Relaxed surfaces of Zr3Ge (P42/n)

Miller indices refer to the conventional cell with roughly a = 11.1 Å, c = 5.5 Å. A slab's termination, or an adsorbate's site, needn't be the most stable one. Unless it was free, the lattice is the bulk crystal's, which may come from another functional.

A (110) slab (16 Ge and 48 Zr atoms), relaxed in RPBE:
64
Lattice="5.5159 0 0 0 15.8294 0 0 0 29.1847" pbc="T T F"
Zr 4.226 3.647 7.782
Zr 1.29 11.562 7.782
Ge 0.168 6.002 7.861
Zr 2.92 6.547 7.852
Ge 5.348 13.917 7.861
Zr 2.596 14.461 7.852
Zr 0.098 0.884 8.11
Zr 5.418 8.799 8.11
Ge 2.877 1.316 8.508
Ge 2.639 9.231 8.508
Zr 1.524 3.819 9.158
Zr 3.992 11.734 9.158
Zr 1.359 7.144 10.352
Zr 4.157 15.059 10.352
Zr 4.252 5.416 10.453
Zr 1.264 13.33 10.453
Zr 4.298 2.469 10.797
Zr 1.218 10.383 10.797
Zr 1.427 0.803 10.9
Zr 4.089 8.717 10.9
Zr 1.52 4.155 12.151
Zr 3.996 12.07 12.151
Ge 2.927 6.635 12.641
Ge 2.589 14.549 12.641
Ge 0.195 1.941 13.289
Zr 0.128 7.025 13.284
Ge 5.32 9.856 13.289
Zr 5.387 14.94 13.284
Zr 2.907 1.325 13.707
Zr 2.609 9.239 13.707
Zr 4.178 4.24 13.755
Zr 1.337 12.154 13.755
Zr 1.337 3.675 15.43
Zr 4.178 11.59 15.43
Zr 2.609 6.59 15.478
Zr 2.907 14.505 15.478
Zr 5.387 0.89 15.9
Ge 5.32 5.974 15.896
Zr 0.128 8.804 15.9
Ge 0.195 13.888 15.896
Ge 2.589 1.28 16.544
Ge 2.927 9.195 16.544
Zr 3.996 3.76 17.034
Zr 1.52 11.674 17.034
Zr 4.089 7.112 18.284
Zr 1.427 15.027 18.284
Zr 1.218 5.446 18.388
Zr 4.298 13.361 18.388
Zr 1.264 2.499 18.732
Zr 4.252 10.414 18.732
Zr 4.157 0.77 18.833
Zr 1.359 8.685 18.833
Zr 3.992 4.095 20.026
Zr 1.524 12.01 20.026
Ge 2.639 6.599 20.677
Ge 2.877 14.513 20.677
Zr 5.418 7.031 21.074
Zr 0.098 14.945 21.074
Zr 2.596 1.368 21.333
Ge 5.348 1.913 21.323
Zr 2.92 9.283 21.333
Ge 0.168 9.827 21.323
Zr 1.29 4.268 21.403
Zr 4.226 12.182 21.403

A (110) slab with H added as an adsorbate (32 Ge, 1 H and 96 Zr atoms), relaxed in RPBE with the first 64 atoms held:
129
Lattice="11.0318 0 0 0 15.8294 0 0 0 29.1847" pbc="T T F"
Zr 4.226 3.647 6.532
Zr 9.742 3.647 6.532
Zr 1.29 11.562 6.532
Zr 6.806 11.562 6.532
Ge 0.168 6.002 6.611
Ge 5.684 6.002 6.611
Zr 2.92 6.547 6.602
Zr 8.436 6.547 6.602
Ge 5.348 13.917 6.611
Ge 10.864 13.917 6.611
Zr 2.596 14.461 6.602
Zr 8.112 14.461 6.602
Zr 0.098 0.884 6.86
Zr 5.614 0.884 6.86
Zr 5.418 8.799 6.86
Zr 10.934 8.799 6.86
Ge 2.877 1.316 7.258
Ge 8.393 1.316 7.258
Ge 2.639 9.231 7.258
Ge 8.154 9.231 7.258
Zr 1.524 3.819 7.908
Zr 7.04 3.819 7.908
Zr 3.992 11.734 7.908
Zr 9.508 11.734 7.908
Zr 1.359 7.144 9.102
Zr 6.875 7.144 9.102
Zr 4.157 15.059 9.102
Zr 9.673 15.059 9.102
Zr 4.252 5.416 9.203
Zr 9.768 5.416 9.203
Zr 1.264 13.33 9.203
Zr 6.78 13.33 9.203
Zr 4.298 2.469 9.547
Zr 9.814 2.469 9.547
Zr 1.218 10.383 9.547
Zr 6.733 10.383 9.547
Zr 1.427 0.803 9.65
Zr 6.943 0.803 9.65
Zr 4.089 8.717 9.65
Zr 9.605 8.717 9.65
Zr 1.52 4.155 10.901
Zr 7.036 4.155 10.901
Zr 3.996 12.07 10.901
Zr 9.512 12.07 10.901
Ge 2.927 6.635 11.391
Ge 8.443 6.635 11.391
Ge 2.589 14.549 11.391
Ge 8.104 14.549 11.391
Ge 0.195 1.941 12.039
Ge 5.711 1.941 12.039
Zr 0.128 7.025 12.034
Zr 5.644 7.025 12.034
Ge 5.32 9.856 12.039
Ge 10.836 9.856 12.039
Zr 5.387 14.94 12.034
Zr 10.903 14.94 12.034
Zr 2.907 1.325 12.457
Zr 8.423 1.325 12.457
Zr 4.178 4.24 12.505
Zr 9.694 4.24 12.505
Zr 2.609 9.239 12.457
Zr 8.125 9.239 12.457
Zr 1.337 12.154 12.505
Zr 6.853 12.154 12.505
Zr 1.34 3.674 14.18
Zr 6.852 3.675 14.179
Zr 2.607 6.592 14.228
Zr 8.123 6.59 14.228
Zr 4.177 11.589 14.177
Zr 9.693 11.588 14.178
Zr 2.907 14.502 14.228
Zr 8.423 14.503 14.231
Zr 10.903 0.89 14.649
Ge 5.318 5.972 14.646
Ge 10.836 5.972 14.646
Zr 0.128 8.8 14.649
Zr 5.643 8.802 14.648
Ge 0.194 13.886 14.642
Zr 5.384 0.885 14.653
Ge 5.711 13.887 14.65
Ge 2.59 1.28 15.295
Ge 8.1 1.278 15.292
Ge 2.927 9.199 15.294
Ge 8.441 9.194 15.29
Zr 3.997 3.756 15.782
Zr 9.513 3.756 15.781
Zr 1.52 11.678 15.786
Zr 7.034 11.67 15.781
Zr 4.083 7.113 17.031
Zr 9.6 7.11 17.033
Zr 1.424 15.019 17.021
Zr 1.221 5.442 17.133
Zr 6.738 5.439 17.131
Zr 9.8 13.349 17.132
Zr 4.29 13.355 17.137
Zr 6.926 15.027 17.05
Zr 1.256 2.49 17.477
Zr 6.759 2.495 17.474
Zr 4.246 10.414 17.484
Zr 9.763 10.405 17.483
Zr 4.152 0.744 17.591
Zr 9.662 0.763 17.578
Zr 1.363 8.693 17.582
Zr 6.877 8.675 17.576
Zr 3.978 4.078 18.772
Zr 9.496 4.085 18.774
Zr 1.522 12.009 18.779
Zr 7.087 11.983 18.761
Ge 2.639 6.589 19.426
Ge 8.153 6.591 19.427
Ge 2.877 14.496 19.391
Ge 8.389 14.503 19.419
Zr 5.417 7.026 19.815
Zr 10.933 7.026 19.815
Zr 0.107 14.936 19.81
Zr 5.629 14.912 20.003
Zr 2.587 1.343 20.08
Zr 8.1 1.361 20.065
Ge 5.341 1.89 20.053
Ge 10.858 1.904 20.062
Zr 1.288 4.256 20.147
Zr 6.795 4.256 20.146
Zr 2.911 9.27 20.103
Zr 8.429 9.277 20.093
Ge 0.163 9.824 20.065
Ge 5.675 9.821 20.055
Zr 4.309 12.225 20.233
Zr 9.738 12.179 20.158
H 5.009 13.698 21.475

A (110) slab with S added as an adsorbate (32 Ge, 1 S and 96 Zr atoms), relaxed in RPBE with the first 64 atoms held:
129
Lattice="11.0318 0 0 0 15.8294 0 0 0 29.1847" pbc="T T F"
Zr 4.226 3.647 6.532
Zr 9.742 3.647 6.532
Zr 1.29 11.562 6.532
Zr 6.806 11.562 6.532
Ge 0.168 6.002 6.611
Ge 5.684 6.002 6.611
Zr 2.92 6.547 6.602
Zr 8.436 6.547 6.602
Ge 5.348 13.917 6.611
Ge 10.864 13.917 6.611
Zr 2.596 14.461 6.602
Zr 8.112 14.461 6.602
Zr 0.098 0.884 6.86
Zr 5.614 0.884 6.86
Zr 5.418 8.799 6.86
Zr 10.934 8.799 6.86
Ge 2.877 1.316 7.258
Ge 8.393 1.316 7.258
Ge 2.639 9.231 7.258
Ge 8.154 9.231 7.258
Zr 1.524 3.819 7.908
Zr 7.04 3.819 7.908
Zr 3.992 11.734 7.908
Zr 9.508 11.734 7.908
Zr 1.359 7.144 9.102
Zr 6.875 7.144 9.102
Zr 4.157 15.059 9.102
Zr 9.673 15.059 9.102
Zr 4.252 5.416 9.203
Zr 9.768 5.416 9.203
Zr 1.264 13.33 9.203
Zr 6.78 13.33 9.203
Zr 4.298 2.469 9.547
Zr 9.814 2.469 9.547
Zr 1.218 10.383 9.547
Zr 6.733 10.383 9.547
Zr 1.427 0.803 9.65
Zr 6.943 0.803 9.65
Zr 4.089 8.717 9.65
Zr 9.605 8.717 9.65
Zr 1.52 4.155 10.901
Zr 7.036 4.155 10.901
Zr 3.996 12.07 10.901
Zr 9.512 12.07 10.901
Ge 2.927 6.635 11.391
Ge 8.443 6.635 11.391
Ge 2.589 14.549 11.391
Ge 8.104 14.549 11.391
Ge 0.195 1.941 12.039
Ge 5.711 1.941 12.039
Zr 0.128 7.025 12.034
Zr 5.644 7.025 12.034
Ge 5.32 9.856 12.039
Ge 10.836 9.856 12.039
Zr 5.387 14.94 12.034
Zr 10.903 14.94 12.034
Zr 2.907 1.325 12.457
Zr 8.423 1.325 12.457
Zr 4.178 4.24 12.505
Zr 9.694 4.24 12.505
Zr 2.609 9.239 12.457
Zr 8.125 9.239 12.457
Zr 1.337 12.154 12.505
Zr 6.853 12.154 12.505
Zr 1.331 3.671 14.191
Zr 6.857 3.673 14.186
Zr 2.598 6.584 14.227
Zr 8.115 6.587 14.23
Zr 4.175 11.587 14.179
Zr 9.696 11.591 14.178
Zr 2.913 14.503 14.224
Zr 8.429 14.506 14.227
Zr 5.399 0.883 14.645
Zr 10.916 0.89 14.646
Ge 5.309 5.971 14.64
Zr 0.12 8.799 14.649
Zr 5.631 8.801 14.645
Ge 0.202 13.888 14.644
Ge 5.717 13.885 14.644
Ge 10.828 5.968 14.654
Ge 2.602 1.279 15.293
Ge 8.116 1.283 15.29
Ge 2.911 9.19 15.292
Ge 8.438 9.196 15.287
Zr 4.012 3.746 15.786
Zr 9.523 3.753 15.811
Zr 1.518 11.67 15.779
Zr 7.035 11.669 15.779
Zr 4.059 7.107 17.028
Zr 9.589 7.11 17.03
Zr 1.452 15.021 17.023
Zr 6.961 15.026 17.027
Zr 6.681 5.441 17.144
Zr 4.313 13.346 17.133
Zr 9.824 13.35 17.132
Zr 1.127 5.442 17.211
Zr 1.31 2.497 17.505
Zr 6.81 2.497 17.492
Zr 4.225 10.406 17.486
Zr 9.765 10.408 17.485
Zr 4.182 0.768 17.573
Zr 9.696 0.759 17.567
Zr 1.345 8.67 17.591
Zr 6.858 8.697 17.564
Zr 4.039 4.097 18.744
Zr 1.535 12.007 18.77
Zr 7.051 11.999 18.771
Zr 9.522 4.103 18.891
Ge 2.601 6.59 19.432
Ge 8.081 6.651 19.351
Ge 2.901 14.493 19.415
Ge 8.41 14.505 19.407
Zr 5.379 7.026 19.809
Zr 0.117 14.917 19.807
Zr 5.638 14.942 19.805
Zr 10.887 7.049 19.932
Ge 10.934 1.857 20.035
Zr 2.656 1.32 20.109
Zr 8.16 1.35 20.077
Ge 5.396 1.913 20.05
Zr 2.903 9.278 20.099
Zr 8.423 9.292 20.075
Ge 5.667 9.818 20.056
Ge 0.16 9.851 20.062
Zr 6.833 4.276 20.205
Zr 4.232 12.175 20.157
Zr 9.742 12.193 20.163
Zr 1.351 4.248 20.297
S 10.247 5.072 21.363

A (110) slab with Cl added as an adsorbate (1 Cl, 32 Ge and 96 Zr atoms), relaxed in RPBE with the first 64 atoms held:
129
Lattice="11.0318 0 0 0 15.8294 0 0 0 29.1847" pbc="T T F"
Zr 4.226 3.647 6.532
Zr 9.742 3.647 6.532
Zr 1.29 11.562 6.532
Zr 6.806 11.562 6.532
Ge 0.168 6.002 6.611
Ge 5.684 6.002 6.611
Zr 2.92 6.547 6.602
Zr 8.436 6.547 6.602
Ge 5.348 13.917 6.611
Ge 10.864 13.917 6.611
Zr 2.596 14.461 6.602
Zr 8.112 14.461 6.602
Zr 0.098 0.884 6.86
Zr 5.614 0.884 6.86
Zr 5.418 8.799 6.86
Zr 10.934 8.799 6.86
Ge 2.877 1.316 7.258
Ge 8.393 1.316 7.258
Ge 2.639 9.231 7.258
Ge 8.154 9.231 7.258
Zr 1.524 3.819 7.908
Zr 7.04 3.819 7.908
Zr 3.992 11.734 7.908
Zr 9.508 11.734 7.908
Zr 1.359 7.144 9.102
Zr 6.875 7.144 9.102
Zr 4.157 15.059 9.102
Zr 9.673 15.059 9.102
Zr 4.252 5.416 9.203
Zr 9.768 5.416 9.203
Zr 1.264 13.33 9.203
Zr 6.78 13.33 9.203
Zr 4.298 2.469 9.547
Zr 9.814 2.469 9.547
Zr 1.218 10.383 9.547
Zr 6.733 10.383 9.547
Zr 1.427 0.803 9.65
Zr 6.943 0.803 9.65
Zr 4.089 8.717 9.65
Zr 9.605 8.717 9.65
Zr 1.52 4.155 10.901
Zr 7.036 4.155 10.901
Zr 3.996 12.07 10.901
Zr 9.512 12.07 10.901
Ge 2.927 6.635 11.391
Ge 8.443 6.635 11.391
Ge 2.589 14.549 11.391
Ge 8.104 14.549 11.391
Ge 0.195 1.941 12.039
Ge 5.711 1.941 12.039
Zr 0.128 7.025 12.034
Zr 5.644 7.025 12.034
Ge 5.32 9.856 12.039
Ge 10.836 9.856 12.039
Zr 5.387 14.94 12.034
Zr 10.903 14.94 12.034
Zr 2.907 1.325 12.457
Zr 8.423 1.325 12.457
Zr 4.178 4.24 12.505
Zr 9.694 4.24 12.505
Zr 2.609 9.239 12.457
Zr 8.125 9.239 12.457
Zr 1.337 12.154 12.505
Zr 6.853 12.154 12.505
Zr 1.336 3.674 14.18
Zr 6.857 3.673 14.18
Zr 2.608 6.589 14.228
Zr 8.124 6.592 14.228
Zr 4.176 11.587 14.177
Zr 9.693 11.589 14.175
Zr 2.908 14.502 14.235
Zr 8.423 14.501 14.227
Zr 5.39 0.888 14.648
Ge 5.321 5.97 14.647
Ge 10.835 5.973 14.646
Zr 0.127 8.801 14.646
Zr 5.644 8.8 14.648
Ge 0.198 13.888 14.649
Ge 5.709 13.884 14.643
Zr 10.902 0.883 14.655
Ge 2.586 1.275 15.293
Ge 8.11 1.278 15.296
Ge 2.926 9.193 15.289
Ge 8.444 9.199 15.292
Zr 3.997 3.754 15.78
Zr 9.516 3.755 15.782
Zr 1.518 11.669 15.784
Zr 7.039 11.677 15.786
Zr 4.085 7.109 17.033
Zr 9.603 7.116 17.033
Zr 6.949 15.012 17.017
Zr 1.221 5.442 17.133
Zr 6.738 5.443 17.135
Zr 4.284 13.349 17.132
Zr 9.811 13.35 17.121
Zr 1.403 15.028 17.065
Zr 1.246 2.497 17.471
Zr 6.773 2.487 17.477
Zr 4.249 10.402 17.481
Zr 9.759 10.427 17.482
Zr 9.674 0.738 17.598
Zr 4.148 0.759 17.577
Zr 1.364 8.68 17.576
Zr 6.884 8.691 17.581
Zr 1.586 11.983 18.746
Zr 3.99 4.086 18.773
Zr 9.503 4.085 18.767
Zr 7.058 12.004 18.781
Ge 2.641 6.591 19.429
Ge 8.159 6.595 19.426
Ge 2.872 14.497 19.426
Ge 8.414 14.493 19.373
Zr 5.422 7.025 19.814
Zr 10.938 7.029 19.815
Zr 5.631 14.935 19.802
Ge 10.859 1.9 20.046
Ge 0.177 9.825 20.045
Zr 8.108 1.336 20.078
Zr 2.584 1.356 20.058
Ge 5.347 1.902 20.06
Zr 1.287 4.254 20.143
Zr 6.813 4.253 20.143
Zr 2.926 9.278 20.092
Zr 8.446 9.292 20.096
Ge 5.687 9.824 20.06
Zr 0.131 14.937 20.09
Zr 4.231 12.176 20.157
Zr 9.835 12.206 20.284
Cl 10.553 13.721 22.315

A (110) slab with Cl added as an adsorbate (1 Cl, 32 Ge and 96 Zr atoms), relaxed in RPBE with the first 64 atoms held:
129
Lattice="11.0318 0 0 0 15.8294 0 0 0 29.1847" pbc="T T F"
Zr 4.226 3.647 6.532
Zr 9.742 3.647 6.532
Zr 1.29 11.562 6.532
Zr 6.806 11.562 6.532
Ge 0.168 6.002 6.611
Ge 5.684 6.002 6.611
Zr 2.92 6.547 6.602
Zr 8.436 6.547 6.602
Ge 5.348 13.917 6.611
Ge 10.864 13.917 6.611
Zr 2.596 14.461 6.602
Zr 8.112 14.461 6.602
Zr 0.098 0.884 6.86
Zr 5.614 0.884 6.86
Zr 5.418 8.799 6.86
Zr 10.934 8.799 6.86
Ge 2.877 1.316 7.258
Ge 8.393 1.316 7.258
Ge 2.639 9.231 7.258
Ge 8.154 9.231 7.258
Zr 1.524 3.819 7.908
Zr 7.04 3.819 7.908
Zr 3.992 11.734 7.908
Zr 9.508 11.734 7.908
Zr 1.359 7.144 9.102
Zr 6.875 7.144 9.102
Zr 4.157 15.059 9.102
Zr 9.673 15.059 9.102
Zr 4.252 5.416 9.203
Zr 9.768 5.416 9.203
Zr 1.264 13.33 9.203
Zr 6.78 13.33 9.203
Zr 4.298 2.469 9.547
Zr 9.814 2.469 9.547
Zr 1.218 10.383 9.547
Zr 6.733 10.383 9.547
Zr 1.427 0.803 9.65
Zr 6.943 0.803 9.65
Zr 4.089 8.717 9.65
Zr 9.605 8.717 9.65
Zr 1.52 4.155 10.901
Zr 7.036 4.155 10.901
Zr 3.996 12.07 10.901
Zr 9.512 12.07 10.901
Ge 2.927 6.635 11.391
Ge 8.443 6.635 11.391
Ge 2.589 14.549 11.391
Ge 8.104 14.549 11.391
Ge 0.195 1.941 12.039
Ge 5.711 1.941 12.039
Zr 0.128 7.025 12.034
Zr 5.644 7.025 12.034
Ge 5.32 9.856 12.039
Ge 10.836 9.856 12.039
Zr 5.387 14.94 12.034
Zr 10.903 14.94 12.034
Zr 2.907 1.325 12.457
Zr 8.423 1.325 12.457
Zr 4.178 4.24 12.505
Zr 9.694 4.24 12.505
Zr 2.609 9.239 12.457
Zr 8.125 9.239 12.457
Zr 1.337 12.154 12.505
Zr 6.853 12.154 12.505
Zr 1.338 3.674 14.181
Zr 6.852 3.675 14.182
Zr 2.604 6.591 14.228
Zr 8.121 6.589 14.228
Zr 4.177 11.588 14.175
Zr 9.691 11.588 14.18
Zr 2.912 14.502 14.23
Zr 8.427 14.506 14.228
Zr 5.39 0.887 14.649
Zr 10.905 0.887 14.65
Ge 5.316 5.974 14.647
Ge 10.833 5.972 14.647
Zr 0.126 8.802 14.648
Zr 5.638 8.805 14.646
Ge 0.198 13.885 14.643
Ge 5.715 13.884 14.642
Ge 2.592 1.28 15.292
Ge 8.106 1.279 15.295
Ge 2.923 9.199 15.291
Ge 8.44 9.194 15.287
Zr 3.997 3.756 15.784
Zr 9.512 3.756 15.785
Zr 1.525 11.676 15.788
Zr 7.028 11.669 15.789
Zr 4.08 7.121 17.033
Zr 9.596 7.111 17.033
Zr 1.438 15.016 17.024
Zr 6.945 15.017 17.032
Zr 1.216 5.446 17.141
Zr 6.724 5.442 17.138
Zr 4.312 13.35 17.132
Zr 9.827 13.353 17.139
Zr 1.267 2.49 17.483
Zr 6.768 2.49 17.481
Zr 4.236 10.412 17.487
Zr 9.752 10.41 17.482
Zr 4.158 0.744 17.583
Zr 9.677 0.768 17.582
Zr 1.362 8.696 17.583
Zr 6.87 8.686 17.569
Zr 3.982 4.09 18.776
Zr 9.5 4.086 18.777
Zr 1.502 11.994 18.771
Zr 7.072 12.011 18.763
Ge 2.636 6.605 19.429
Ge 8.143 6.594 19.423
Ge 2.899 14.478 19.403
Ge 8.411 14.511 19.417
Zr 10.925 7.026 19.815
Zr 5.413 7.053 19.817
Zr 0.12 14.93 19.815
Zr 5.638 14.93 19.856
Ge 5.678 9.843 20.03
Zr 2.593 1.338 20.082
Zr 8.107 1.365 20.079
Ge 5.341 1.902 20.062
Ge 10.866 1.904 20.065
Zr 1.291 4.262 20.149
Zr 2.909 9.297 20.128
Zr 8.411 9.277 20.096
Ge 0.146 9.819 20.055
Zr 6.793 4.256 20.152
Zr 9.737 12.177 20.171
Zr 4.209 12.182 20.432
Cl 4.026 12.383 22.846

A (110) slab with N added as an adsorbate (32 Ge, 1 N and 96 Zr atoms), relaxed in RPBE with the first 64 atoms held:
129
Lattice="11.0318 0 0 0 15.8294 0 0 0 29.1847" pbc="T T F"
Zr 4.226 3.647 6.532
Zr 9.742 3.647 6.532
Zr 1.29 11.562 6.532
Zr 6.806 11.562 6.532
Ge 0.168 6.002 6.611
Ge 5.684 6.002 6.611
Zr 2.92 6.547 6.602
Zr 8.436 6.547 6.602
Ge 5.348 13.917 6.611
Ge 10.864 13.917 6.611
Zr 2.596 14.461 6.602
Zr 8.112 14.461 6.602
Zr 0.098 0.884 6.86
Zr 5.614 0.884 6.86
Zr 5.418 8.799 6.86
Zr 10.934 8.799 6.86
Ge 2.877 1.316 7.258
Ge 8.393 1.316 7.258
Ge 2.639 9.231 7.258
Ge 8.154 9.231 7.258
Zr 1.524 3.819 7.908
Zr 7.04 3.819 7.908
Zr 3.992 11.734 7.908
Zr 9.508 11.734 7.908
Zr 1.359 7.144 9.102
Zr 6.875 7.144 9.102
Zr 4.157 15.059 9.102
Zr 9.673 15.059 9.102
Zr 4.252 5.416 9.203
Zr 9.768 5.416 9.203
Zr 1.264 13.33 9.203
Zr 6.78 13.33 9.203
Zr 4.298 2.469 9.547
Zr 9.814 2.469 9.547
Zr 1.218 10.383 9.547
Zr 6.733 10.383 9.547
Zr 1.427 0.803 9.65
Zr 6.943 0.803 9.65
Zr 4.089 8.717 9.65
Zr 9.605 8.717 9.65
Zr 1.52 4.155 10.901
Zr 7.036 4.155 10.901
Zr 3.996 12.07 10.901
Zr 9.512 12.07 10.901
Ge 2.927 6.635 11.391
Ge 8.443 6.635 11.391
Ge 2.589 14.549 11.391
Ge 8.104 14.549 11.391
Ge 0.195 1.941 12.039
Ge 5.711 1.941 12.039
Zr 0.128 7.025 12.034
Zr 5.644 7.025 12.034
Ge 5.32 9.856 12.039
Ge 10.836 9.856 12.039
Zr 5.387 14.94 12.034
Zr 10.903 14.94 12.034
Zr 2.907 1.325 12.457
Zr 8.423 1.325 12.457
Zr 4.178 4.24 12.505
Zr 9.694 4.24 12.505
Zr 2.609 9.239 12.457
Zr 8.125 9.239 12.457
Zr 1.337 12.154 12.505
Zr 6.853 12.154 12.505
Zr 1.336 3.675 14.177
Zr 6.857 3.671 14.178
Zr 2.605 6.594 14.228
Zr 8.12 6.59 14.227
Zr 4.164 11.585 14.196
Zr 9.702 11.584 14.186
Zr 2.913 14.499 14.226
Zr 8.432 14.497 14.227
Zr 5.395 0.882 14.649
Zr 10.912 0.879 14.647
Ge 5.316 5.97 14.643
Ge 10.83 5.975 14.645
Zr 5.632 8.801 14.644
Ge 0.207 13.875 14.647
Ge 5.717 13.885 14.638
Zr 0.126 8.807 14.658
Ge 2.593 1.277 15.288
Ge 8.115 1.274 15.287
Ge 2.91 9.2 15.306
Ge 8.442 9.201 15.296
Zr 3.997 3.753 15.777
Zr 9.518 3.751 15.773
Zr 7.031 11.674 15.782
Zr 1.491 11.672 15.853
Zr 4.071 7.104 17.027
Zr 9.586 7.11 17.025
Zr 1.439 15.012 17.027
Zr 6.977 15.003 17.027
Zr 1.215 5.435 17.126
Zr 6.723 5.415 17.123
Zr 4.327 13.365 17.131
Zr 9.787 13.353 17.104
Zr 1.267 2.486 17.484
Zr 6.809 2.479 17.488
Zr 4.243 10.407 17.488
Zr 9.723 10.443 17.524
Zr 9.686 0.727 17.573
Zr 4.161 0.786 17.569
Zr 1.313 8.675 17.593
Zr 6.853 8.663 17.553
Zr 6.973 12.013 18.724
Zr 3.978 4.076 18.769
Zr 9.491 4.074 18.761
Zr 1.477 12.048 19.013
Ge 8.135 6.536 19.398
Ge 2.624 6.598 19.406
Ge 8.421 14.475 19.439
Ge 2.97 14.572 19.38
Zr 5.398 7.007 19.796
Zr 10.913 6.973 19.828
Zr 5.67 14.943 19.812
Zr 0.157 14.98 19.902
Zr 8.375 9.167 20.043
Ge 5.656 9.8 20.04
Zr 8.133 1.349 20.099
Zr 2.622 1.398 20.096
Ge 5.372 1.896 20.063
Ge 10.873 1.947 20.069
Zr 2.867 9.278 20.083
Ge 0.085 9.745 20.125
Zr 6.802 4.247 20.155
Zr 1.296 4.289 20.157
Zr 4.255 12.188 20.156
Zr 9.659 12.118 20.468
N 0.33 13.068 20.546
